Relaxed point defects in SrIn2Se2S2 (Fddd)

Each is one defect in a periodic cell, named by the atoms that it adds and removes. Nearby atoms may have rearranged, and its site needn't be the most stable one. Unless it was free, the lattice is the bulk crystal's, which may come from another functional.

In in place of one Se atom (In17S16Se15Sr8, charge +3), relaxed in r2SCAN+rVV10:
56
Lattice="10.6747 0 -6.6197 10.6747 0 6.6197 0 -10.7793 -6.6197" pbc="T T T"
S 10.685 -8.83 -10.192
Se 14.079 -10.767 -9.968
In 5.358 -9.571 -8.706
In 15.995 -10.568 -8.215
In 10.715 -9.632 -7.896
In 10.215 -5.613 -7.855
Se 7.393 -5.489 -6.828
Se 14.086 -5.375 -6.761
S 10.733 -3.464 -6.821
Se 1.871 -10.709 -6.624
S 16.003 -8.829 -6.494
S 10.799 -7.483 -6.524
S 5.407 -8.872 -6.377
In 16.003 -4.113 -5.429
Sr 2.681 -8.205 -5.18
Sr 8.141 -8.152 -5.02
Sr 13.372 -8.11 -4.953
In 5.676 -5.059 -4.988
Sr 18.608 -8.202 -4.922
In 10.621 -0.205 -4.878
In 10.699 -4.103 -4.447
S 10.712 -8.825 -3.468
S 5.111 -7.094 -3.518
S 15.985 -7.426 -3.416
Se 8.693 -5.392 -3.367
Se 14.028 -10.75 -3.263
Se 7.302 -10.712 -3.289
Se 12.66 -5.392 -3.305
Se 19.44 -5.396 -3.313
Se 7.261 -0.07 -3.337
In 2.937 -5.268 -3.227
S 5.196 -3.417 -3.24
S 10.668 -1.955 -3.193
S 15.968 -3.522 -3.074
In 10.687 -6.679 -2.213
In 10.596 -10.557 -1.763
In 15.915 -5.658 -1.777
Sr 13.316 -2.666 -1.671
Sr 8.034 -2.65 -1.675
Sr 18.662 -2.609 -1.71
Sr 2.723 -2.41 -1.399
In 5.441 -6.723 -1.115
S 10.695 -3.283 -0.155
S 16 -1.918 -0.244
S 5.425 -1.985 -0.091
Se 8.739 -0.004 -0.015
Se 12.67 -0.008 -0.014
Se 19.371 -0.015 -0.004
Se 7.348 -5.367 0.062
S 10.668 -7.31 0.164
Se 14.156 -5.323 0.153
In 10.068 -5.16 1.142
In 10.703 -1.16 1.253
In 5.381 -0.217 1.589
In 15.919 -1.186 2.07
S 10.736 -1.94 3.559

In in place of one Se atom (In17S16Se15Sr8, charge +5), loosely relaxed in r2SCAN+rVV10:
56
Lattice="10.6747 0 -6.6197 10.6747 0 6.6197 0 -10.7793 -6.6197" pbc="T T T"
S 10.639 -8.877 -10.138
Se 14.089 -10.745 -10.01
In 5.327 -9.515 -8.625
In 15.966 -10.518 -8.252
In 10.673 -9.672 -7.852
In 10.059 -5.736 -7.741
S 10.694 -3.559 -6.812
Se 7.396 -5.428 -6.687
Se 14.15 -5.421 -6.635
S 16.031 -8.899 -6.432
S 10.754 -7.58 -6.431
S 5.392 -8.875 -6.298
In 16.046 -4.124 -5.389
Sr 2.645 -8.23 -4.977
Sr 8.121 -8.263 -4.907
Sr 18.634 -8.191 -4.9
Sr 13.389 -8.107 -4.923
In 5.628 -5.435 -4.773
In 10.553 -0.249 -4.818
In 10.576 -4.193 -4.466
S 4.646 -3.41 -3.601
S 10.707 -8.932 -3.401
S 5.377 -7.429 -3.395
S 16.028 -7.435 -3.418
Se 8.608 -5.434 -3.302
Se 12.572 -5.429 -3.31
Se 19.446 -5.4 -3.29
Se 14.019 -10.744 -3.176
S 10.488 -2.049 -3.169
Se 7.278 -0.041 -3.208
S 16.002 -3.484 -3.042
In 10.644 -6.746 -2.199
Sr 13.191 -2.574 -2.223
In 16.158 -5.634 -1.838
Sr 7.941 -2.647 -1.668
Sr 18.709 -2.639 -1.655
In 10.619 -10.581 -1.601
Sr 2.674 -2.59 -1.362
In 5.411 -6.738 -1.064
S 15.785 -1.934 -0.167
S 5.378 -2.038 -0.136
Se 12.705 -0.018 -0.042
Se 14.263 -5.671 0.05
Se 7.433 -5.306 0.089
Se 8.77 -0.156 0.062
Se 1.873 -0.026 0.133
Se 19.306 -0.041 0.061
S 10.69 -7.322 0.19
S 11.425 -3.23 0.358
In 13.838 -3.307 1.025
In 10.075 -5.171 1.144
In 10.79 -0.874 1.501
In 5.413 -0.273 1.546
In 15.979 -0.906 2.062
Se 7.281 -0.085 3.356
S 10.745 -1.925 3.671

In in place of one Se atom (In17S16Se15Sr8, charge -1), loosely relaxed in r2SCAN+rVV10:
56
Lattice="10.6747 0 -6.6197 10.6747 0 6.6197 0 -10.7793 -6.6197" pbc="T T T"
S 10.649 -8.833 -10.187
Se 14.083 -10.717 -9.953
In 5.404 -9.55 -8.705
In 16.055 -10.512 -8.237
In 10.663 -5.598 -8.17
In 10.631 -9.539 -7.856
S 10.629 -3.452 -6.883
Se 7.146 -5.45 -6.797
Se 19.39 -10.776 -6.634
S 15.978 -8.778 -6.533
S 10.744 -7.409 -6.516
S 5.357 -8.883 -6.364
Se 14.012 -5.383 -6.355
In 16.111 -4.072 -5.387
Sr 13.345 -8.358 -4.954
Sr 18.665 -8.067 -5.002
Sr 2.632 -8.04 -5.016
Sr 8.07 -8.011 -4.963
In 5.395 -5.136 -4.908
In 10.651 -0.204 -4.881
In 10.912 -4.088 -4.465
S 10.621 -8.998 -3.554
S 5.314 -7.238 -3.516
S 16.062 -7.464 -3.433
Se 8.851 -5.419 -3.351
In 13.222 -5.296 -3.418
Se 7.312 -10.74 -3.331
Se 1.956 -5.408 -3.272
Se 19.438 -5.397 -3.342
Se 7.324 -0.022 -3.342
S 5.368 -3.385 -3.209
S 16.192 -3.293 -3.095
S 10.629 -1.877 -3.138
In 11.002 -6.763 -2.328
In 15.736 -5.525 -1.875
In 10.66 -10.599 -1.744
Sr 8.065 -2.761 -1.738
Sr 2.676 -2.731 -1.605
Sr 18.733 -2.707 -1.642
Sr 13.328 -2.52 -1.625
In 5.265 -6.603 -1.155
S 16.002 -1.845 -0.239
S 10.675 -3.365 -0.103
S 5.371 -1.984 -0.142
Se 7.276 -5.387 -0.028
Se 1.927 -0.005 0.007
Se 8.687 0.001 -0.019
Se 12.602 -0.004 -0.033
Se 13.993 -5.261 0.135
S 10.641 -7.297 0.156
In 10.629 -1.21 1.217
In 10.724 -5.198 1.525
In 5.358 -0.244 1.57
In 16.018 -1.235 2.118
Se 14.08 -0.052 3.409
S 10.715 -1.953 3.531

In in place of one Se atom (In17S16Se15Sr8, charge -3), relaxed in r2SCAN+rVV10:
56
Lattice="10.6747 0 -6.6197 10.6747 0 6.6197 0 -10.7793 -6.6197" pbc="T T T"
S 10.64 -8.771 -10.215
Se 14.089 -10.707 -9.963
In 5.386 -9.636 -8.767
In 16.067 -10.364 -8.24
In 10.686 -5.599 -8.103
In 10.638 -9.6 -7.917
Se 7.122 -5.47 -6.897
S 10.624 -3.44 -6.798
Se 19.395 -10.771 -6.665
S 15.94 -8.575 -6.653
Se 12.616 -10.765 -6.643
S 10.745 -7.475 -6.528
S 5.373 -8.981 -6.443
Se 13.814 -5.368 -5.883
In 16.115 -4.211 -5.371
Sr 18.564 -8.014 -5.093
Sr 13.436 -8.312 -4.953
Sr 2.724 -8.028 -5.025
Sr 8.088 -8.049 -5.028
In 5.489 -5.248 -4.898
In 10.637 -0.138 -4.891
In 10.908 -3.967 -4.324
S 5.476 -7.432 -3.74
S 10.641 -9.012 -3.551
S 16.049 -7.486 -3.397
Se 8.826 -5.402 -3.386
Se 7.334 -0.042 -3.405
Se 7.318 -10.766 -3.344
Se 19.489 -5.403 -3.303
In 13.1 -5.279 -3.258
S 5.429 -3.411 -3.256
Se 1.995 -5.448 -3.217
S 16.193 -3.291 -3.123
S 10.594 -1.711 -3.049
In 10.941 -6.764 -2.314
In 15.591 -5.499 -1.877
In 10.683 -10.629 -1.758
Sr 8.041 -2.797 -1.665
Sr 18.719 -2.733 -1.659
Sr 13.363 -2.507 -1.619
In 4.971 -6.195 -1.467
Sr 2.737 -2.862 -1.519
S 16.031 -1.774 -0.319
S 10.725 -3.356 -0.109
S 5.353 -2.062 -0.121
Se 7.367 -5.348 0.043
Se 1.935 -0.03 0.008
Se 8.699 -0.03 -0.009
S 10.647 -7.317 0.154
Se 14.006 -5.196 0.284
In 10.666 -1.218 1.223
In 10.749 -5.204 1.536
In 5.362 -0.3 1.568
In 16.042 -1.288 2.058
Se 14.068 -0.15 3.352
S 10.741 -1.99 3.54

In in place of one Se atom (In17S16Se15Sr8, charge +4, atomic moments summing to 0.6 μB), loosely relaxed in r2SCAN+rVV10:
56
Lattice="10.6747 0 -6.6197 10.6747 0 6.6197 0 -10.7793 -6.6197" pbc="T T T"
S 10.681 -8.881 -10.151
Se 14.084 -10.752 -9.962
Se 7.365 -10.77 -9.8
In 5.337 -9.545 -8.635
In 16 -10.559 -8.22
In 10.688 -9.699 -7.867
In 10.034 -5.744 -7.74
S 10.711 -3.574 -6.823
Se 7.362 -5.479 -6.703
Se 14.101 -5.43 -6.664
S 16.017 -8.873 -6.454
S 10.771 -7.596 -6.457
S 5.381 -8.883 -6.311
In 16.004 -4.157 -5.393
Sr 2.678 -8.196 -5.016
Sr 8.115 -8.227 -4.902
Sr 18.615 -8.203 -4.913
Sr 13.384 -8.147 -4.922
In 10.63 -0.242 -4.853
In 5.6 -5.313 -4.784
In 10.643 -4.186 -4.46
S 5.367 -7.372 -3.464
S 10.722 -8.905 -3.408
S 15.978 -7.432 -3.378
S 5.036 -3.343 -3.427
Se 8.671 -5.432 -3.305
Se 12.619 -5.449 -3.302
Se 19.398 -5.436 -3.281
S 10.576 -2.028 -3.193
S 16 -3.516 -3.046
In 10.673 -6.741 -2.175
Sr 13.252 -2.637 -2.067
In 16.016 -5.643 -1.761
In 10.645 -10.595 -1.66
Sr 7.995 -2.679 -1.669
Sr 18.684 -2.657 -1.643
Sr 2.743 -2.596 -1.406
In 5.361 -6.741 -1.121
S 15.903 -1.917 -0.189
S 5.407 -2.036 -0.089
Se 8.7 -0.084 0.012
Se 12.652 -0.121 0.024
Se 19.361 -0.051 0.044
Se 7.358 -5.353 0.052
S 11.046 -3.297 0.119
Se 1.922 -0.012 0.065
S 10.672 -7.338 0.208
Se 14.173 -5.432 0.163
In 9.952 -5.193 1.119
In 13.642 -2.975 1.348
In 10.621 -1.072 1.39
In 5.388 -0.266 1.584
In 16.154 -0.976 2.054
Se 7.3 -0.066 3.349
Se 14.101 -0.029 3.366
S 10.743 -1.963 3.637

In in place of one Se atom (In17S16Se15Sr8, charge -2, atomic moments summing to 0.5 μB), relaxed in r2SCAN+rVV10:
56
Lattice="10.6747 0 -6.6197 10.6747 0 6.6197 0 -10.7793 -6.6197" pbc="T T T"
S 10.64 -8.802 -10.191
Se 14.087 -10.721 -9.953
In 5.406 -9.609 -8.725
In 16.061 -10.453 -8.234
In 10.664 -5.597 -8.128
In 10.644 -9.567 -7.876
Se 7.1 -5.466 -6.877
S 10.616 -3.439 -6.843
Se 12.616 -10.777 -6.642
Se 19.39 -10.772 -6.645
S 15.97 -8.661 -6.621
S 10.751 -7.437 -6.515
S 5.371 -8.933 -6.395
Se 13.944 -5.388 -6.161
In 16.123 -4.124 -5.386
Sr 2.676 -8.039 -5.012
Sr 8.094 -8.019 -4.991
Sr 18.614 -8.047 -5.04
Sr 13.419 -8.323 -4.948
In 5.425 -5.195 -4.926
In 10.64 -0.168 -4.882
In 10.913 -4.016 -4.407
S 5.415 -7.343 -3.652
S 10.646 -8.962 -3.526
S 16.082 -7.502 -3.415
Se 8.84 -5.389 -3.385
In 13.144 -5.299 -3.383
Se 7.326 -0.062 -3.376
Se 7.32 -10.753 -3.335
Se 19.468 -5.391 -3.329
Se 1.975 -5.433 -3.219
S 5.383 -3.433 -3.215
S 16.193 -3.278 -3.122
S 10.614 -1.795 -3.092
In 10.973 -6.714 -2.277
In 15.611 -5.517 -1.916
In 10.668 -10.592 -1.748
Sr 8.057 -2.778 -1.706
Sr 2.694 -2.784 -1.557
Sr 18.716 -2.72 -1.649
Sr 13.329 -2.536 -1.628
In 5.165 -6.414 -1.323
S 16.009 -1.822 -0.271
S 10.688 -3.36 -0.091
S 5.366 -2.013 -0.142
Se 7.31 -5.379 -0.015
Se 1.927 -0.013 0.013
Se 8.697 -0.007 -0.009
S 10.634 -7.308 0.181
Se 13.97 -5.236 0.212
In 10.649 -1.21 1.225
In 10.756 -5.199 1.545
In 5.363 -0.273 1.574
In 16.02 -1.292 2.104
Se 14.077 -0.105 3.386
S 10.725 -1.953 3.542
